Relaxed structures from a DFT study of self-trapped holes (a peroxide at charge +2) in amorphous In-Ga oxide (In:Ga = 3:1)

They can include metastable forms and reference structures, such as a clean host or a free molecule. Learned potentials proposed many of the starting structures, and made any amorphous part.

A periodic cell (Ga18In54O108, charge +2), relaxed in r2SCAN:
180
Lattice="13.2629 0 0 0 13.2629 0 0 0 13.2629" pbc="T T T"
Ga 2.163 3.373 0.019
O 4.394 10.071 0.142
O 1.484 1.36 0.247
Ga 7.356 1.551 0.423
O 5.223 7.492 0.406
O 10.626 8.78 0.498
O 9.067 1.048 0.751
O 4.084 12.727 0.852
In 10.367 2.669 0.956
O 0.724 4.237 0.96
In 7.377 4.851 0.999
O 7.699 9.11 0.978
O 0.961 9.329 1.092
O 12.386 11.733 1.098
In 2.615 10.8 1.168
O 9.496 11.355 1.157
In 4.047 6.09 1.429
In 12.217 5.302 1.509
In 9.117 7.583 1.476
O 2.064 6.792 1.581
O 5.505 4.649 1.685
In 5.585 9.192 1.668
O 6.394 11.493 1.706
O 2.933 2.909 1.752
O 6.415 1.562 2.039
In 11.194 10.195 1.995
O 8.703 3.608 2.106
O 10.584 6.305 2.217
O 11.626 3.48 2.274
In 1.768 1.248 2.425
O 1.646 12.231 2.434
In 8.115 10.669 2.576
In 5.335 13.045 2.629
In 4.752 3.042 2.726
O 7.853 6.323 2.724
In 0.624 7.928 2.719
In 1.563 4.625 2.807
O 3.594 10.199 3.003
Ga 13.085 12.24 3.026
O 4.687 7.587 3.078
O 9.597 9.256 3.126
O 13.103 0.817 3.164
O 13.25 5.99 3.367
O 3.606 0.699 3.489
O 3.498 4.871 3.483
O 12.423 9.211 3.496
O 11.313 11.787 3.481
In 7.996 2.178 3.563
In 9.542 5.131 3.56
O 6.67 9.365 3.582
O 10.085 1.529 3.691
In 12.101 2.453 4.084
O 0.956 3.092 4.061
In 6.574 7.185 4.061
Ga 3.523 8.619 4.126
O 8.534 12.317 4.086
In 2.926 11.952 4.16
Ga 10.285 13.065 4.198
O 7.6 0.169 4.357
O 5.867 2.557 4.418
O 1.708 8.524 4.374
O 5.329 11.976 4.511
O 11.068 4.224 4.798
In 10.714 8.783 4.833
O 0.542 11.557 4.772
O 8.387 3.798 4.893
O 5.837 5.41 5.018
Ga 5.882 10.271 4.985
O 9.999 6.765 5.06
Ga 4.003 5.311 5.177
Ga 0.282 9.681 5.214
In 12.206 5.828 5.487
O 4.424 9.342 5.581
O 3.484 6.966 5.75
O 12.725 7.781 5.808
O 10.913 13.215 5.933
O 2.601 1.474 6.042
In 4.607 2.027 5.962
Ga 6.979 4.363 5.976
O 6.962 7.697 6.038
In 1.343 3.171 6.124
O 11.894 10.195 6.076
O 2.896 11.849 6.155
In 6.746 12.702 6.217
O 12.502 2.492 6.305
O 3.549 3.956 6.352
O 6.921 10.649 6.445
O 0.865 5.27 6.522
In 1.497 7.371 6.482
O 9.484 9.201 6.54
In 9.983 3.868 6.581
In 12.579 12.121 6.582
In 8.834 7.085 6.803
O 1.354 9.449 6.821
In 5.102 7.782 6.994
Ga 2.434 0.066 7.121
O 5.211 0.397 7.064
O 6.154 3.194 7.161
O 8.223 5.037 7.238
Ga 9.819 0.464 7.353
O 9.102 2.176 7.401
O 11.157 5.405 7.353
O 8.487 12.488 7.376
Ga 8.489 10.478 7.534
In 3.007 10.379 7.61
O 0.631 0.131 7.708
In 11.373 9.397 7.985
O 5.269 6.037 8.082
In 12.661 1.906 8.292
O 1.21 3.126 8.305
In 4.491 4.061 8.321
O 4.648 9.349 8.31
Ga 1.225 5.109 8.513
O 1.9 6.901 8.477
O 9.957 7.521 8.534
O 12.525 11.202 8.596
O 3.019 12.414 8.647
O 11.094 0.45 8.653
In 7.599 2.977 8.754
O 7.52 9.148 8.807
O 3.98 2.057 8.907
Ga 11.513 6.335 8.943
O 9.837 10.593 8.887
O 12.471 7.977 9.02
In 4.867 0.134 9.168
O 6.341 11.834 9.251
O 12.921 5.144 9.437
Ga 6.003 10.034 9.406
O 1.94 10.193 9.606
In 0.963 12.177 9.554
O 2.883 4.633 9.669
O 6.67 1.332 9.812
Ga 8.758 8.16 9.784
O 6.012 4.009 9.95
In 6.122 6.096 9.939
In 1.099 8.215 9.926
In 10.977 12.003 10.004
In 2.357 2.565 10.105
O 9.037 3.489 10.179
O 12.292 2.315 10.295
O 8.014 6.528 10.307
O 1.71 0.656 10.673
In 7.59 12.887 10.68
O 11.01 6.16 10.808
O 9.566 0.173 11.045
In 10.381 2.137 11.017
O 5.246 9.548 11.001
O 4.542 6.66 11.063
O 12.82 12.498 11.112
Ga 3.012 5.637 11.249
In 3.291 10.544 11.197
O 4.348 12.401 11.212
O 1.328 6.421 11.275
O 9.545 8.682 11.294
In 5.718 2.499 11.434
In 12.828 4.894 11.512
In 9.254 5.172 11.459
O 1.066 3.367 11.685
O 13.165 8.974 11.68
O 2.752 8.577 11.825
In 0.057 1.289 11.908
O 3.712 2.28 11.921
O 7.46 11.24 11.93
In 11.364 7.92 11.982
O 10.808 11.113 11.993
Ga 4.579 8.216 12.123
O 6.467 0.562 12.417
O 10.74 3.866 12.429
In 3.02 0.293 12.468
O 1.899 11.513 12.53
In 13.073 10.906 12.561
In 8.979 10.068 12.718
O 7.159 3.205 12.83
O 11.474 1.288 12.883
O 3.252 4.921 12.93
In 5.689 11.796 12.933
In 1.234 7.663 13.025
O 12.593 6.481 13.07
O 8.581 6.09 13.192
In 10.439 12.798 13.255

A periodic cell (Ga18In54O108, charge +2), relaxed in HSE06:
180
Lattice="13.2629 0 0 0 13.2629 0 0 0 13.2629" pbc="T T T"
Ga 2.143 3.366 0.036
O 1.486 1.363 0.209
O 4.4 10.063 0.151
O 5.211 7.492 0.383
Ga 7.33 1.522 0.459
O 10.616 8.769 0.502
O 9.065 1.052 0.721
O 4.055 12.723 0.83
In 10.355 2.662 0.97
O 0.743 4.234 0.998
In 7.375 4.828 1.017
O 7.718 9.1 0.965
O 0.969 9.319 1.095
In 2.615 10.786 1.145
O 9.485 11.35 1.143
O 12.339 11.719 1.055
In 4.035 6.102 1.408
In 12.226 5.303 1.523
In 9.109 7.565 1.464
O 2.075 6.81 1.555
In 5.63 9.174 1.626
O 5.499 4.682 1.704
O 6.374 11.479 1.694
O 2.941 2.859 1.775
In 11.183 10.187 1.985
O 6.4 1.51 2.08
O 8.686 3.594 2.123
O 10.555 6.266 2.188
In 1.793 1.167 2.348
O 11.625 3.481 2.261
O 1.568 12.186 2.358
In 8.105 10.686 2.56
In 5.273 12.991 2.646
In 4.753 3.078 2.731
O 7.859 6.328 2.745
In 0.642 7.934 2.72
In 1.557 4.61 2.841
O 3.564 10.269 3.016
Ga 13.056 12.26 2.991
O 4.687 7.616 3.051
O 9.594 9.294 3.129
O 13.152 0.834 3.17
O 13.258 6.008 3.339
O 3.514 0.544 3.482
O 3.483 4.873 3.498
O 12.416 9.201 3.487
O 11.319 11.802 3.452
In 7.992 2.175 3.577
In 9.541 5.135 3.572
O 6.683 9.356 3.553
O 10.119 1.544 3.673
O 8.553 12.371 4.045
In 12.11 2.475 4.079
O 0.899 3.17 4.135
In 6.553 7.187 4.05
Ga 3.543 8.675 4.086
In 2.749 11.909 4.156
Ga 10.3 13.082 4.183
O 1.74 8.541 4.344
O 7.708 0.212 4.438
O 5.803 2.543 4.417
O 5.486 11.983 4.515
O 11.066 4.248 4.809
In 10.711 8.816 4.818
O 0.549 11.541 4.763
O 8.377 3.79 4.891
O 5.837 5.414 5.02
Ga 5.929 10.261 4.979
O 10.05 6.8 5.059
Ga 4.005 5.304 5.192
Ga 0.298 9.645 5.22
In 12.217 5.839 5.502
O 4.475 9.315 5.545
O 3.498 6.948 5.793
O 12.812 7.766 5.786
O 10.909 13.192 5.918
In 4.627 2.056 6.026
Ga 7.001 4.402 5.99
O 6.972 7.685 6.02
O 2.625 1.501 6.073
O 11.92 10.171 6.081
O 2.96 11.854 6.141
In 1.328 3.165 6.162
In 6.754 12.682 6.205
O 12.482 2.491 6.327
O 3.569 3.967 6.39
In 1.536 7.361 6.504
O 9.51 9.214 6.547
O 6.948 10.633 6.457
In 9.996 3.886 6.593
O 0.874 5.265 6.555
In 12.557 12.108 6.592
In 8.856 7.118 6.779
O 1.409 9.442 6.798
In 5.122 7.779 6.988
Ga 2.437 0.058 7.094
O 5.273 0.428 7.08
O 6.189 3.237 7.187
O 8.269 5.09 7.191
Ga 9.818 0.467 7.335
O 9.136 2.197 7.435
O 11.181 5.41 7.36
O 8.489 12.493 7.375
Ga 8.502 10.488 7.545
In 3.022 10.394 7.607
O 0.637 0.108 7.676
In 11.371 9.408 7.997
O 5.289 6.058 8.116
In 12.652 1.881 8.291
O 1.185 3.118 8.332
In 4.503 4.085 8.344
O 4.668 9.367 8.273
Ga 1.211 5.11 8.523
O 1.877 6.907 8.504
O 9.944 7.516 8.537
O 11.125 0.398 8.595
O 12.535 11.194 8.587
O 3.022 12.423 8.631
In 7.595 2.939 8.78
O 7.535 9.171 8.835
O 3.989 2.072 8.903
O 9.858 10.604 8.88
Ga 11.506 6.346 8.951
O 12.46 7.989 9.021
In 4.869 0.144 9.156
O 6.332 11.847 9.278
Ga 6.002 10.044 9.4
O 12.916 5.163 9.458
In 0.961 12.178 9.531
O 1.937 10.199 9.598
O 2.873 4.63 9.674
O 6.657 1.33 9.842
Ga 8.755 8.151 9.794
In 1.085 8.226 9.928
O 6.008 4.004 9.971
In 6.123 6.083 9.972
In 10.974 12.02 9.993
In 2.362 2.563 10.101
O 9.005 3.49 10.204
O 12.249 2.272 10.281
O 8.003 6.534 10.335
O 1.689 0.664 10.654
In 7.579 12.886 10.705
O 11.006 6.163 10.825
O 9.552 0.195 10.994
In 10.357 2.152 11.047
O 5.212 9.542 10.975
O 4.534 6.647 11.072
O 12.825 12.484 11.088
In 3.279 10.545 11.185
O 4.331 12.391 11.206
Ga 3.007 5.624 11.257
O 1.337 6.434 11.292
O 9.552 8.683 11.298
In 5.713 2.492 11.452
In 12.864 4.936 11.516
In 9.253 5.177 11.469
O 1.045 3.372 11.689
O 13.147 8.974 11.688
O 2.741 8.59 11.822
In 0.039 1.293 11.881
O 3.712 2.257 11.894
O 7.443 11.237 11.942
In 11.358 7.916 11.998
O 10.782 11.14 11.973
Ga 4.561 8.217 12.105
In 3.011 0.285 12.435
O 6.459 0.547 12.432
O 10.681 3.84 12.444
In 13.063 10.916 12.536
O 1.889 11.498 12.515
In 8.976 10.075 12.706
O 11.476 1.276 12.886
O 7.097 3.178 12.886
O 3.247 4.892 12.93
In 5.669 11.8 12.933
In 1.234 7.678 13.026
O 12.596 6.467 13.075
O 8.547 6.07 13.197
In 10.444 12.793 13.261

A periodic cell (Ga18In54O108), relaxed in r2SCAN:
180
Lattice="13.2629 0 0 0 13.2629 0 0 0 13.2629" pbc="T T T"
Ga 2.085 3.324 0.011
O 4.386 10.268 0.123
In 10.505 12.8 0.115
O 1.406 1.335 0.185
Ga 7.337 1.706 0.404
O 5.188 7.616 0.42
O 10.659 8.882 0.527
O 9.032 1.126 0.681
O 0.68 4.29 0.902
O 12.303 11.814 0.895
O 3.718 12.884 0.939
In 10.372 2.707 0.982
In 7.397 4.947 0.965
O 7.682 9.194 1.048
O 0.84 9.449 1.022
In 2.544 10.84 1.153
O 9.488 11.406 1.26
In 3.985 6.203 1.428
In 12.161 5.354 1.517
O 2.061 7.019 1.508
In 9.153 7.7 1.533
O 5.496 4.782 1.576
In 5.515 9.309 1.705
O 2.826 2.826 1.804
O 6.403 11.668 1.765
O 6.44 1.805 2.06
O 8.727 3.697 2.109
In 11.278 10.336 2.054
In 2.162 0.851 2.18
O 11.67 3.478 2.292
O 10.573 6.376 2.296
In 4.723 3.156 2.521
O 7.815 6.368 2.664
In 0.609 8.058 2.712
In 8.139 10.693 2.711
O 1.664 12.069 2.728
In 1.464 4.575 2.773
O 3.681 10.065 2.862
In 5.848 13.199 3.017
O 4.713 7.583 3.068
O 13.252 6.115 3.216
O 9.707 9.267 3.155
O 0.248 1.041 3.321
O 3.37 5.069 3.291
O 11.439 12.061 3.361
Ga 13.224 12.508 3.511
O 3.913 0.598 3.612
O 10.055 1.479 3.636
In 8.1 2.272 3.598
In 9.46 5.246 3.615
O 6.697 9.358 3.596
O 12.473 9.372 3.576
In 6.592 7.232 4.026
In 12.077 2.438 4.136
In 3.413 11.767 4.127
Ga 3.495 8.493 4.15
O 8.426 12.179 4.189
Ga 10.079 12.958 4.173
O 1.677 8.741 4.345
O 0.541 3.766 4.412
O 5.118 3.394 4.498
O 5.539 11.721 4.566
O 6.735 1.082 4.652
O 10.909 4.2 4.827
O 8.202 3.927 4.902
In 10.782 8.628 4.871
Ga 4.004 5.101 5.026
O 9.593 6.837 5.078
Ga 6.069 9.972 5.25
O 0.369 11.757 5.153
O 5.743 5.757 5.292
Ga 0.3 9.861 5.261
In 12.442 5.491 5.421
O 3.309 6.899 5.554
O 4.344 9.342 5.575
In 4.746 1.774 5.68
O 12.609 7.536 5.688
O 10.792 13.241 5.853
Ga 6.819 4.473 6.026
O 6.753 8.062 5.986
O 2.862 11.762 6.047
In 6.969 12.71 5.99
O 2.676 1.472 6.072
O 11.875 10.096 6.146
In 1.416 3.155 6.216
O 12.595 2.38 6.288
O 3.383 4.077 6.44
In 1.387 7.363 6.477
In 9.784 4.107 6.624
O 9.445 9.281 6.555
O 0.876 5.277 6.708
O 6.895 10.722 6.677
In 8.584 7.331 6.85
In 12.318 12.144 6.811
In 4.87 7.594 6.893
O 1.296 9.423 6.856
O 5.325 0.296 6.98
Ga 2.335 13.236 6.987
O 6.144 3.157 7.131
Ga 9.795 0.568 7.309
O 8.061 5.248 7.25
O 9.134 2.29 7.445
O 11.232 5.335 7.353
O 8.49 12.582 7.448
In 3.022 10.339 7.559
Ga 8.494 10.56 7.603
O 0.624 0.074 7.748
In 11.295 9.343 8.036
O 5.191 5.965 8.079
In 12.67 1.887 8.28
In 4.442 3.948 8.256
O 4.605 9.219 8.259
O 11.217 0.273 8.424
O 1.193 3.096 8.371
O 1.962 6.957 8.482
O 9.915 7.506 8.541
O 3.022 12.373 8.541
Ga 1.266 5.147 8.588
O 12.484 11.092 8.704
In 7.538 2.885 8.777
O 7.514 9.027 8.802
Ga 11.514 6.305 8.914
O 12.491 7.923 8.937
O 9.787 10.587 8.948
In 4.891 0.065 9.019
O 4.045 2.026 9.088
Ga 5.972 9.926 9.309
O 6.316 11.734 9.303
O 12.938 5.153 9.488
In 0.97 12.124 9.545
O 1.987 10.191 9.617
O 2.871 4.626 9.696
O 6.63 1.273 9.829
Ga 8.742 8.122 9.847
O 5.983 3.967 9.91
In 6.1 6.042 9.88
In 1.09 8.242 9.887
In 10.917 12.043 10.009
In 2.323 2.561 10.117
O 12.174 2.224 10.246
O 8.981 3.533 10.172
O 7.95 6.523 10.38
O 1.651 0.645 10.614
In 7.536 12.839 10.689
O 9.485 0.27 10.769
O 10.977 6.195 10.789
O 5.266 9.465 10.947
In 10.291 2.182 11.058
O 4.571 6.552 11.119
O 12.779 12.488 11.079
In 3.367 10.537 11.227
O 4.356 12.43 11.215
Ga 2.988 5.608 11.294
O 1.326 6.445 11.284
In 5.61 2.484 11.386
O 9.472 8.711 11.361
In 9.232 5.196 11.467
In 12.82 4.947 11.552
O 13.108 8.966 11.609
O 0.979 3.346 11.668
O 2.786 8.582 11.842
In 13.241 1.266 11.855
O 3.615 2.314 11.985
In 11.293 7.936 12.021
O 10.625 11.22 11.957
Ga 4.605 8.157 12.062
O 7.38 11.364 12.095
In 2.926 0.272 12.344
O 10.72 3.906 12.443
O 6.357 0.689 12.491
In 13.04 10.883 12.503
O 1.857 11.493 12.458
O 11.405 1.327 12.849
O 7.114 3.318 12.764
In 8.92 10.155 12.785
O 3.178 4.901 12.982
In 1.198 7.739 12.993
O 12.545 6.519 13.069
In 5.601 12.007 13.082
O 8.676 6.167 13.219

A periodic cell (Ga18In54O108, charge +1, net moment 1 μB), relaxed in r2SCAN:
180
Lattice="13.2629 0 0 0 13.2629 0 0 0 13.2629" pbc="T T T"
O 4.375 10.025 0.139
O 1.497 1.36 0.197
O 9.078 1.15 0.326
O 5.234 7.468 0.411
Ga 7.308 1.528 0.464
O 10.631 8.784 0.524
O 4.052 12.686 0.806
O 0.701 4.23 0.907
O 7.721 9.111 1
O 12.338 11.722 1.036
In 7.356 4.836 1.061
O 0.988 9.304 1.113
In 2.608 10.798 1.145
In 10.385 2.475 1.249
O 9.467 11.393 1.17
In 12.154 5.26 1.45
In 4.034 6.095 1.449
In 9.113 7.59 1.517
O 2.047 6.755 1.593
In 5.639 9.196 1.645
O 2.912 2.918 1.736
O 6.357 11.417 1.666
O 5.488 4.674 1.795
In 11.174 10.196 2.005
O 6.505 1.41 2.14
O 8.671 3.594 2.174
O 10.569 6.286 2.232
O 1.538 12.234 2.317
In 1.731 1.251 2.358
O 11.678 3.494 2.369
In 5.251 12.954 2.6
In 0.616 7.916 2.741
In 8.113 10.73 2.662
In 4.665 3.074 2.798
In 1.509 4.619 2.781
O 7.843 6.331 2.765
O 3.563 10.324 3.043
Ga 13.017 12.271 2.985
O 13.074 0.843 3.102
O 4.651 7.646 3.072
O 9.592 9.235 3.135
O 10.042 1.44 3.267
O 3.517 0.61 3.426
O 13.215 5.986 3.368
O 11.288 11.789 3.44
O 3.434 4.88 3.527
O 12.434 9.232 3.514
In 9.539 5.135 3.599
O 6.661 9.368 3.602
In 7.917 2.214 3.672
O 0.984 3.073 4.055
In 6.537 7.207 4.064
Ga 3.525 8.724 4.114
In 2.678 11.989 4.131
Ga 10.102 13.029 4.066
In 12.119 2.399 4.158
O 8.462 12.203 4.171
O 5.788 2.569 4.423
O 1.716 8.555 4.374
O 5.627 12.064 4.483
O 0.55 11.611 4.734
In 10.737 8.794 4.835
O 11.048 4.17 4.857
O 8.356 3.897 4.964
Ga 5.928 10.316 5.024
O 5.802 5.442 5.052
O 10.036 6.758 5.089
Ga 3.967 5.323 5.214
Ga 0.29 9.757 5.227
O 8.236 1.008 5.378
In 12.214 5.818 5.486
O 4.452 9.376 5.586
O 10.926 0.151 5.689
O 3.484 6.982 5.808
O 12.708 7.801 5.837
O 2.692 1.464 6.049
O 6.972 7.693 6.039
In 4.715 1.997 6.096
In 1.416 3.154 6.118
Ga 6.971 4.487 6.071
O 11.909 10.272 6.084
O 3.019 11.862 6.1
In 6.999 12.703 6.055
O 12.625 2.441 6.284
O 3.577 3.957 6.399
O 0.881 5.266 6.517
In 1.489 7.391 6.495
O 9.527 9.207 6.545
O 6.942 10.637 6.514
In 9.934 3.952 6.635
In 12.401 12.238 6.682
In 8.849 7.148 6.818
O 1.381 9.478 6.804
O 5.438 0.345 7.047
In 5.121 7.786 7.006
Ga 2.449 0.035 7.086
Ga 9.78 0.532 7.135
O 6.22 3.238 7.219
O 8.227 5.131 7.321
O 11.213 5.399 7.377
O 8.606 12.431 7.452
O 9.272 2.264 7.633
In 3.065 10.388 7.563
Ga 8.528 10.48 7.569
O 0.675 0.093 7.693
In 11.43 9.365 7.978
O 5.325 6.048 8.111
O 11.239 0.224 8.282
In 12.644 1.888 8.282
O 1.202 3.108 8.31
O 4.666 9.34 8.331
In 4.521 4.088 8.354
Ga 1.216 5.091 8.516
O 1.904 6.88 8.483
O 9.999 7.515 8.55
O 12.561 11.128 8.633
O 3.076 12.395 8.608
O 4.022 2.037 8.84
O 7.537 9.098 8.817
In 7.637 2.971 8.855
O 9.87 10.477 8.941
Ga 11.544 6.326 8.968
O 12.522 7.949 9.02
In 4.951 0.1 9.087
O 6.399 11.807 9.309
Ga 6.039 10.015 9.415
O 12.926 5.107 9.472
In 0.987 12.14 9.526
O 1.976 10.174 9.576
O 2.891 4.615 9.673
O 6.681 1.329 9.848
Ga 8.806 8.165 9.802
In 1.137 8.201 9.941
In 10.979 12.005 9.929
O 6.015 4.01 9.991
In 6.175 6.1 9.975
In 2.385 2.53 10.056
O 12.158 2.167 10.269
O 8.066 6.522 10.339
O 8.974 3.477 10.396
O 1.715 0.63 10.627
In 7.64 12.896 10.698
O 11.037 6.182 10.833
O 9.635 0.182 10.883
O 5.277 9.527 11.016
O 4.556 6.646 11.063
O 12.817 12.493 11.074
In 3.31 10.519 11.169
O 4.353 12.371 11.187
In 10.336 2.165 11.277
Ga 3.025 5.619 11.251
O 1.337 6.397 11.299
O 9.53 8.646 11.357
In 5.702 2.48 11.457
O 1.048 3.33 11.632
In 12.825 4.888 11.562
In 9.307 5.207 11.551
O 13.184 8.973 11.679
O 2.754 8.554 11.799
In 0.053 1.276 11.855
O 3.688 2.261 11.882
O 7.485 11.249 11.941
In 11.379 7.946 12.003
O 10.794 11.103 11.958
Ga 4.583 8.201 12.132
In 3.013 0.264 12.416
O 6.429 0.547 12.435
In 13.065 10.912 12.513
O 1.894 11.486 12.487
O 10.864 3.93 12.553
In 8.978 10.073 12.749
O 3.262 4.894 12.927
In 5.683 11.767 12.895
O 11.549 1.27 12.978
O 6.996 3.199 12.953
In 1.244 7.655 13.038
O 12.601 6.521 13.1
Ga 2.148 3.355 13.241
In 10.499 12.76 13.241
O 8.549 6.088 13.25

A periodic cell (Ga18In54O108, charge +1, net moment 1 μB), relaxed in HSE06:
180
Lattice="13.2629 0 0 0 13.2629 0 0 0 13.2629" pbc="T T T"
Ga 2.105 3.359 0.02
O 4.352 10.037 0.112
O 1.489 1.322 0.168
O 5.184 7.487 0.391
Ga 7.295 1.484 0.516
O 10.62 8.783 0.509
O 9.04 1.009 0.593
O 3.997 12.692 0.803
O 12.265 11.73 0.932
O 0.717 4.247 0.952
O 7.697 9.064 0.951
In 7.396 4.782 1.071
O 0.977 9.282 1.087
In 2.58 10.771 1.128
O 9.45 11.349 1.107
In 10.375 2.319 1.428
In 12.145 5.262 1.428
In 4.033 6.095 1.432
In 9.116 7.567 1.48
O 2.064 6.772 1.584
In 5.606 9.186 1.615
O 6.334 11.408 1.629
O 2.888 2.833 1.761
O 5.501 4.679 1.757
In 11.182 10.241 1.98
O 6.367 1.438 2.137
O 8.634 3.51 2.248
O 10.515 6.22 2.18
In 1.821 1.066 2.256
O 11.677 3.504 2.326
O 1.455 12.103 2.359
In 8.092 10.643 2.531
In 5.219 12.91 2.599
In 4.659 3.091 2.739
In 0.616 7.949 2.739
In 1.493 4.652 2.811
O 7.853 6.31 2.763
O 3.614 10.327 2.996
O 4.664 7.628 3.051
O 9.608 9.228 3.072
Ga 13.02 12.315 3.181
O 0.012 0.869 3.25
O 13.191 6.039 3.307
O 3.475 0.45 3.443
O 10.338 1.448 3.391
O 11.279 11.864 3.419
O 3.437 4.874 3.507
O 12.417 9.26 3.505
In 9.539 5.134 3.615
O 6.669 9.342 3.556
In 7.739 2.274 3.745
In 6.539 7.202 4.038
Ga 3.562 8.729 4.087
In 2.647 11.876 4.144
In 12.161 2.452 4.162
O 0.865 3.315 4.206
O 8.662 11.82 4.208
Ga 10.063 13.079 4.187
O 1.755 8.652 4.298
O 5.685 2.595 4.43
O 5.761 12.053 4.438
In 10.702 8.875 4.8
O 0.533 11.585 4.849
O 8.255 0.687 4.915
O 11.046 4.225 4.86
O 8.335 3.908 4.988
Ga 6.007 10.31 5.002
O 5.807 5.461 5.063
O 10.096 6.83 5.067
Ga 3.974 5.32 5.198
Ga 0.303 9.662 5.26
In 12.24 5.849 5.47
O 4.524 9.362 5.531
O 10.899 0.021 5.827
O 3.489 6.982 5.799
O 12.878 7.775 5.766
O 6.987 7.693 6.008
O 2.665 1.509 6.071
In 4.669 2.068 6.145
Ga 6.991 4.565 6.119
O 11.924 10.191 6.113
O 3.056 11.867 6.097
In 6.986 12.763 6.069
In 1.374 3.184 6.191
O 12.557 2.462 6.344
O 3.583 3.996 6.427
O 9.496 9.262 6.512
O 6.944 10.695 6.522
In 9.967 3.969 6.646
O 0.884 5.281 6.606
In 1.544 7.368 6.572
In 12.435 12.167 6.697
In 8.886 7.199 6.773
O 1.46 9.454 6.8
O 5.451 0.421 7.036
In 5.142 7.794 6.977
Ga 2.436 0.04 7.053
O 6.24 3.295 7.241
Ga 9.818 0.526 7.262
O 8.288 5.205 7.291
O 11.22 5.452 7.356
O 8.545 12.516 7.489
O 9.236 2.273 7.579
In 3.077 10.418 7.587
Ga 8.514 10.526 7.562
O 0.67 0.078 7.683
In 11.396 9.392 8.016
O 5.34 6.075 8.124
In 12.666 1.87 8.306
O 4.687 9.36 8.28
O 11.239 0.262 8.406
O 1.196 3.103 8.358
In 4.526 4.119 8.376
O 10.005 7.585 8.52
Ga 1.218 5.099 8.563
O 1.934 6.883 8.553
O 12.561 11.146 8.633
O 3.078 12.43 8.588
O 4.022 2.062 8.814
O 7.547 9.15 8.83
In 7.631 2.942 8.863
Ga 11.56 6.37 8.945
O 9.872 10.566 8.894
O 12.561 7.972 8.952
In 4.947 0.128 9.065
O 6.364 11.833 9.323
Ga 6.028 10.034 9.406
O 12.913 5.131 9.482
In 0.985 12.158 9.525
O 1.973 10.204 9.583
O 2.895 4.603 9.692
Ga 8.789 8.157 9.786
O 6.67 1.328 9.865
O 6.018 4.007 10.009
In 6.164 6.09 9.995
In 1.136 8.215 9.96
In 10.97 12.037 9.954
In 2.404 2.523 10.073
O 12.188 2.172 10.279
O 8.052 6.527 10.318
O 8.967 3.482 10.376
O 1.697 0.637 10.622
In 7.623 12.894 10.716
O 11.014 6.269 10.78
O 9.598 0.233 10.943
O 5.229 9.503 10.973
O 4.547 6.61 11.083
O 12.815 12.501 11.074
In 3.292 10.515 11.184
O 4.338 12.353 11.188
In 10.369 2.215 11.251
Ga 3.013 5.59 11.278
O 1.337 6.38 11.32
O 9.524 8.654 11.327
In 5.734 2.474 11.481
In 12.805 4.88 11.543
In 9.336 5.232 11.503
O 1.057 3.324 11.658
O 13.164 8.974 11.659
O 3.73 2.216 11.843
O 2.723 8.547 11.782
In 0.029 1.275 11.866
O 10.746 11.113 11.892
O 7.444 11.23 11.922
In 11.368 7.955 12.007
Ga 4.551 8.191 12.099
In 3.011 0.255 12.375
O 10.945 4.005 12.387
O 6.444 0.528 12.453
In 13.05 10.909 12.483
O 1.875 11.475 12.484
In 8.959 10.063 12.702
O 3.263 4.85 12.947
In 5.653 11.771 12.884
O 11.48 1.3 12.97
O 7.039 3.146 12.975
In 1.227 7.633 13.04
O 12.59 6.516 13.083
O 8.543 6.032 13.227
In 10.482 12.744 13.207
